Relaxed surfaces of O3B5N3 (Pmmn)

Miller indices refer to the conventional cell with roughly a = 7.5 Å, b = 6.5 Å, c = 4.3 Å. A slab's termination, or an adsorbate's site, needn't be the most stable one. Unless it was free, the lattice is the bulk crystal's, which may come from another functional.

A (010) slab (20 B, 12 N and 12 O atoms), relaxed in r2SCAN:
44
Lattice="4.3249 0 0 0 7.4695 0 0 0 22.9314" pbc="T T F"
O 1.754 0.537 6.613
B 0.389 0.626 6.606
O 4.134 1.867 6.606
B 0.389 3.109 6.606
O 1.754 3.198 6.613
N 3.921 4.332 6.591
B 2.472 4.356 6.589
B 0.312 5.602 6.582
N 1.76 5.602 6.559
B 2.472 6.848 6.589
N 3.921 6.872 6.591
N 0.405 0.598 9.84
B 1.855 0.624 9.84
N 2.567 1.867 9.841
B 4.012 1.867 9.841
N 0.405 3.137 9.84
B 1.855 3.111 9.84
O 2.572 4.272 9.839
B 3.937 4.36 9.839
O 0.192 5.602 9.837
B 3.937 6.845 9.839
O 2.572 6.932 9.839
O 1.753 0.537 13.092
B 0.387 0.625 13.093
O 4.132 1.867 13.095
B 0.387 3.11 13.093
O 1.753 3.198 13.092
N 3.92 4.333 13.091
B 2.47 4.358 13.091
B 0.313 5.602 13.091
N 1.758 5.602 13.09
B 2.47 6.846 13.091
N 3.92 6.872 13.091
N 0.404 0.597 16.341
B 1.852 0.621 16.343
B 4.013 1.867 16.349
N 0.404 3.137 16.341
B 1.852 3.114 16.343
O 2.571 4.272 16.319
B 3.936 4.361 16.325
O 0.191 5.602 16.325
B 3.936 6.844 16.325
O 2.571 6.933 16.319
N 2.565 1.867 16.373
